Relaxed structures: P63mc GaN(11-20) on Fm-3m Mg2Si(111)

3 cells of GaN(11-20) on 5 of Mg2Si(111), with [1-101] along [1-21]; the film is strained by +4.2% and −3.1% in the plane and +0.2% along its normal. The learned potential PET-MAD placed the film on the substrate, for up to three pairs of terminations. DFT then relaxed up to 6 Å on each side of the interface, with the rest of the substrate held and the rest of the film rigid, and the same atoms of each slab alone.

The interface (72 Ga, 70 Mg, 72 N and 35 Si atoms), relaxed in r2SCAN+rVV10:
249
Lattice="0 7.7426 0 -11.1754 -3.8713 0 0 0 56" pbc="T T F"
Mg -6.705 -1.288 6.621
Mg -8.94 2.584 6.621
Mg -4.47 2.584 6.621
Mg 0 2.583 6.621
Mg -2.235 6.455 6.621
Si -8.94 0.001 7.3
Si -4.47 0.001 7.3
Si 0 0.001 7.3
Si -6.705 3.872 7.3
Si -2.235 3.872 7.3
Mg -8.939 -2.58 8.291
Mg -11.174 1.291 8.291
Mg -6.704 1.291 8.291
Mg -2.234 1.291 8.291
Mg -4.469 5.163 8.291
Mg -8.939 0 10.07
Mg -4.469 0 10.07
Mg 0.001 0 10.07
Mg -6.704 3.872 10.07
Mg -2.234 3.872 10.07
Si -8.94 -2.58 11.003
Si -6.705 1.291 11.003
Si -2.235 1.291 11.003
Si -4.47 5.162 11.003
Si 0.001 5.162 11.003
Mg -6.705 -1.29 11.899
Mg -8.94 2.581 11.899
Mg -4.47 2.581 11.899
Mg 0 2.581 11.899
Mg -2.235 6.452 11.899
Mg -8.94 -2.581 13.724
Mg -6.705 1.29 13.724
Mg -2.235 1.29 13.724
Mg -4.47 5.162 13.724
Mg 0 5.162 13.724
Si -6.705 -1.29 14.636
Si -8.94 2.581 14.636
Si -4.47 2.581 14.636
Si 0 2.581 14.636
Si -2.235 6.452 14.636
Mg -8.94 0 15.549
Mg -4.47 0 15.549
Mg 0 0 15.549
Mg -6.705 3.871 15.549
Mg -2.235 3.871 15.549
Mg -6.705 -1.29 17.374
Mg -8.94 2.581 17.374
Mg -4.47 2.581 17.374
Mg 0 2.581 17.374
Mg -2.235 6.452 17.374
Si -8.94 0 18.286
Si -4.47 0 18.286
Si 0 0 18.286
Si -6.705 3.871 18.286
Si -2.235 3.871 18.286
Mg -8.94 -2.581 19.199
Mg -6.705 1.29 19.199
Mg -2.235 1.29 19.199
Mg -4.47 5.162 19.199
Mg 0 5.162 19.199
Mg -8.94 0 21.024
Mg -4.47 0 21.024
Mg 0 0 21.024
Mg -6.705 3.871 21.024
Mg -2.235 3.871 21.024
Si -8.94 -2.581 21.936
Si -6.705 1.29 21.936
Si -2.235 1.29 21.936
Si -4.47 5.162 21.936
Si 0 5.162 21.936
Mg -6.705 -1.29 22.849
Mg -8.94 2.581 22.849
Mg -4.47 2.581 22.849
Mg 0 2.581 22.849
Mg -2.235 6.452 22.849
Mg -8.94 -2.581 24.674
Mg -6.705 1.29 24.674
Mg -2.235 1.29 24.674
Mg -4.47 5.162 24.674
Mg 0 5.162 24.674
Si -11.143 -1.302 25.531
Si -6.684 -1.3 25.576
Si -8.961 2.577 25.582
Si -2.268 6.438 25.573
Si -4.462 2.6 25.668
Mg -8.887 -0.013 26.5
Mg -4.468 0.019 26.523
Mg -6.73 3.864 26.532
Mg -2.172 3.873 26.506
Mg -0.077 7.713 26.451
Mg -0.044 2.591 28.193
Mg -6.68 -1.273 28.325
Mg -8.919 2.666 28.281
Mg -2.349 6.405 28.386
Mg -4.441 2.787 28.476
Si -0.172 0.013 29.146
Si -8.794 0.029 29.25
Si -4.494 0.026 29.273
Si -2.042 3.892 29.256
Si -6.851 3.977 29.336
Mg -10.895 1.364 29.893
Mg -9.342 -2.396 30.004
Mg -6.67 1.494 30.035
Mg -2.308 1.39 30.151
Mg -4.871 5.478 30.677
Ga -0.089 7.419 31.808
N -9.854 -2.852 31.918
N -6.732 -2.1 31.936
Ga -7.642 -0.404 31.909
Ga -4.629 0.355 31.893
N -10.894 1.657 31.902
Ga -1.192 4.25 31.861
N -6.393 1.064 31.976
N -3.231 1.675 31.964
Ga -8.032 4.201 31.981
N -2.996 4.971 31.964
Ga -3.9 3.368 32.266
Ga -10.185 -1.658 33.387
N -8.835 -0.225 33.43
N -1.334 -0.221 33.385
Ga -9.653 1.538 33.372
N -0.802 3.022 33.377
N -4.495 -0.787 33.509
Ga -2.096 1.537 33.513
Ga -6.519 2.144 33.537
N -8.234 2.978 33.462
Ga -2.772 6.132 33.483
N -5.193 3.615 33.601
Ga -5.819 5.491 33.592
N -10.11 -2.761 35.036
N -10.683 1.703 35.035
Ga -0.881 4.144 35.027
Ga -0.258 7.372 35.027
N -6.996 -2.155 35.109
Ga -7.756 -0.364 35.068
Ga -4.615 0.307 35.104
N -6.384 1.061 35.127
N -3.226 1.721 35.094
Ga -3.988 3.51 35.147
Ga -8.369 4.143 35.054
N -2.634 4.966 35.07
Ga -10.21 -1.665 36.647
N -1.366 -0.225 36.632
Ga -9.606 1.57 36.645
N -0.781 3.031 36.639
N -4.497 -0.854 36.664
N -8.848 -0.222 36.658
Ga -2.121 1.571 36.674
Ga -6.503 2.215 36.676
N -8.251 3.028 36.65
N -5.125 3.653 36.685
Ga -5.871 5.453 36.678
Ga -2.74 6.086 36.662
N -10.097 -2.783 38.249
N -6.972 -2.157 38.249
Ga -7.733 -0.362 38.249
Ga -4.62 0.275 38.249
N -6.372 1.088 38.249
N -10.697 1.714 38.249
N -3.247 1.714 38.249
Ga -4.008 3.51 38.249
Ga -8.345 4.147 38.249
Ga -0.895 4.147 38.249
N -2.647 4.96 38.249
Ga -0.283 7.381 38.249
Ga -10.208 -1.66 39.844
N -4.509 -0.847 39.843
N -8.835 -0.221 39.843
N -1.384 -0.221 39.843
Ga -9.596 1.574 39.843
Ga -2.145 1.574 39.843
Ga -6.483 2.211 39.844
N -8.234 3.024 39.843
N -0.784 3.024 39.843
N -5.109 3.65 39.843
Ga -5.871 5.445 39.843
Ga -2.758 6.082 39.844
N -10.097 -2.783 41.438
N -6.972 -2.157 41.438
Ga -7.733 -0.362 41.438
Ga -4.62 0.275 41.438
N -6.372 1.088 41.438
N -10.697 1.714 41.438
N -3.247 1.714 41.438
Ga -4.008 3.51 41.438
Ga -8.345 4.147 41.438
Ga -0.895 4.147 41.438
N -2.647 4.96 41.438
Ga -0.283 7.381 41.438
Ga -10.208 -1.66 43.033
N -4.509 -0.847 43.033
N -8.835 -0.221 43.032
N -1.384 -0.221 43.032
Ga -9.596 1.574 43.033
Ga -2.145 1.574 43.033
Ga -6.483 2.211 43.033
N -8.234 3.024 43.033
N -0.784 3.024 43.033
N -5.109 3.65 43.032
Ga -5.871 5.445 43.033
Ga -2.758 6.082 43.033
N -10.097 -2.783 44.627
N -6.972 -2.157 44.627
Ga -7.733 -0.362 44.627
Ga -4.62 0.275 44.628
N -6.372 1.088 44.627
N -10.697 1.714 44.627
N -3.247 1.714 44.627
Ga -4.008 3.51 44.627
Ga -8.345 4.147 44.628
Ga -0.895 4.147 44.628
N -2.647 4.96 44.627
Ga -0.283 7.381 44.627
Ga -10.206 -1.65 46.197
N -4.513 -0.84 46.221
N -8.822 -0.222 46.223
N -1.372 -0.222 46.223
Ga -9.588 1.571 46.198
Ga -2.137 1.571 46.198
Ga -6.481 2.221 46.197
N -8.238 3.031 46.221
N -0.788 3.031 46.221
N -5.097 3.649 46.223
Ga -5.862 5.442 46.198
Ga -2.756 6.092 46.197
N -10.096 -2.779 47.82
N -6.982 -2.166 47.816
Ga -7.713 -0.376 47.85
N -6.371 1.092 47.82
N -10.707 1.706 47.816
N -3.257 1.706 47.816
Ga -3.988 3.496 47.85
N -2.646 4.963 47.82
Ga -0.263 7.367 47.85
Ga -4.638 0.28 47.854
Ga -8.363 4.151 47.854
Ga -0.913 4.151 47.854
Ga -10.233 -1.417 49.179
Ga -9.37 1.531 49.179
Ga -1.92 1.531 49.179
Ga -6.508 2.454 49.179
Ga -5.645 5.402 49.179
Ga -2.783 6.325 49.179
N -4.542 -0.881 49.395
N -8.839 -0.235 49.397
N -1.389 -0.235 49.397
N -8.267 2.99 49.395
N -0.817 2.99 49.395
N -5.114 3.636 49.397

The strained slab of P63mc GaN(11-20) alone (72 Ga and 72 N atoms), relaxed in r2SCAN+rVV10:
144
Lattice="0 7.7426 0 -11.1754 -3.8713 0 0 0 30.72" pbc="T T F"
N -10.127 -2.831 6.608
N -6.981 -2.181 6.61
N -6.401 1.041 6.608
N -10.706 1.69 6.61
N -3.255 1.69 6.61
N -2.676 4.912 6.608
Ga -7.511 -0.415 6.817
Ga -4.645 0.501 6.816
Ga -3.786 3.456 6.817
Ga -8.37 4.372 6.816
Ga -0.92 4.372 6.816
Ga -0.06 7.328 6.817
Ga -10.225 -1.67 8.146
Ga -6.5 2.201 8.146
Ga -2.775 6.073 8.146
N -4.509 -0.861 8.182
N -8.847 -0.242 8.187
N -1.397 -0.242 8.187
Ga -9.579 1.547 8.152
Ga -2.129 1.547 8.152
N -8.235 3.01 8.182
N -0.784 3.01 8.182
N -5.122 3.63 8.187
Ga -5.854 5.418 8.152
N -10.1 -2.791 9.783
N -6.96 -2.173 9.784
Ga -7.726 -0.38 9.8
Ga -4.619 0.27 9.801
N -6.375 1.08 9.783
N -10.685 1.699 9.784
N -3.235 1.699 9.784
Ga -4.001 3.491 9.8
Ga -8.344 4.141 9.801
Ga -0.894 4.141 9.801
N -2.65 4.952 9.783
Ga -0.276 7.362 9.8
Ga -10.207 -1.676 11.371
N -4.508 -0.863 11.376
N -8.837 -0.236 11.377
N -1.387 -0.236 11.377
Ga -9.592 1.559 11.373
Ga -2.142 1.559 11.373
Ga -6.482 2.196 11.371
N -8.233 3.008 11.376
N -0.782 3.008 11.376
N -5.112 3.635 11.377
Ga -5.867 5.431 11.373
Ga -2.757 6.067 11.371
N -10.095 -2.797 12.964
N -6.97 -2.171 12.964
Ga -7.731 -0.376 12.964
Ga -4.618 0.261 12.964
N -6.37 1.075 12.964
N -10.695 1.7 12.964
N -3.245 1.7 12.964
Ga -4.006 3.496 12.964
Ga -8.343 4.133 12.964
Ga -0.893 4.133 12.964
N -2.645 4.946 12.964
Ga -0.281 7.367 12.964
Ga -10.206 -1.674 14.559
N -4.507 -0.861 14.559
N -8.833 -0.235 14.559
N -1.382 -0.235 14.559
Ga -9.594 1.56 14.559
Ga -2.143 1.56 14.559
Ga -6.481 2.197 14.559
N -8.232 3.01 14.559
N -0.782 3.01 14.559
N -5.107 3.636 14.559
Ga -5.869 5.431 14.559
Ga -2.756 6.068 14.559
N -10.095 -2.797 16.153
N -6.97 -2.171 16.153
Ga -7.731 -0.376 16.153
Ga -4.618 0.261 16.154
N -6.37 1.075 16.153
N -10.695 1.7 16.153
N -3.245 1.7 16.153
Ga -4.006 3.496 16.153
Ga -8.343 4.133 16.154
Ga -0.893 4.133 16.154
N -2.645 4.946 16.153
Ga -0.281 7.367 16.153
Ga -10.206 -1.674 17.748
N -4.507 -0.861 17.748
N -8.833 -0.235 17.748
N -1.382 -0.235 17.748
Ga -9.594 1.56 17.748
Ga -2.143 1.56 17.748
Ga -6.481 2.197 17.748
N -8.232 3.01 17.748
N -0.782 3.01 17.748
N -5.107 3.636 17.748
Ga -5.869 5.431 17.748
Ga -2.756 6.068 17.748
N -10.095 -2.797 19.343
N -6.97 -2.171 19.342
Ga -7.731 -0.376 19.343
Ga -4.618 0.261 19.343
N -6.37 1.075 19.343
N -10.695 1.7 19.342
N -3.245 1.7 19.342
Ga -4.006 3.496 19.343
Ga -8.343 4.133 19.343
Ga -0.893 4.133 19.343
N -2.645 4.946 19.343
Ga -0.281 7.367 19.343
Ga -10.204 -1.664 20.912
N -4.511 -0.854 20.936
N -8.82 -0.236 20.938
N -1.37 -0.236 20.938
Ga -9.585 1.557 20.913
Ga -2.135 1.557 20.913
Ga -6.479 2.207 20.912
N -8.236 3.017 20.936
N -0.786 3.017 20.936
N -5.095 3.635 20.938
Ga -5.86 5.428 20.913
Ga -2.754 6.079 20.912
N -10.094 -2.793 22.536
N -6.98 -2.179 22.531
N -6.369 1.078 22.536
N -10.705 1.692 22.531
N -3.255 1.692 22.531
N -2.644 4.949 22.536
Ga -7.711 -0.39 22.565
Ga -4.636 0.266 22.57
Ga -3.986 3.482 22.565
Ga -8.361 4.137 22.57
Ga -0.911 4.137 22.57
Ga -0.261 7.353 22.565
Ga -10.231 -1.431 23.895
Ga -9.368 1.517 23.894
Ga -1.918 1.517 23.894
Ga -6.506 2.44 23.895
Ga -5.643 5.388 23.894
Ga -2.781 6.312 23.895
N -4.54 -0.895 24.11
N -8.837 -0.249 24.112
N -1.387 -0.249 24.112
N -8.265 2.976 24.11
N -0.815 2.976 24.11
N -5.112 3.622 24.112
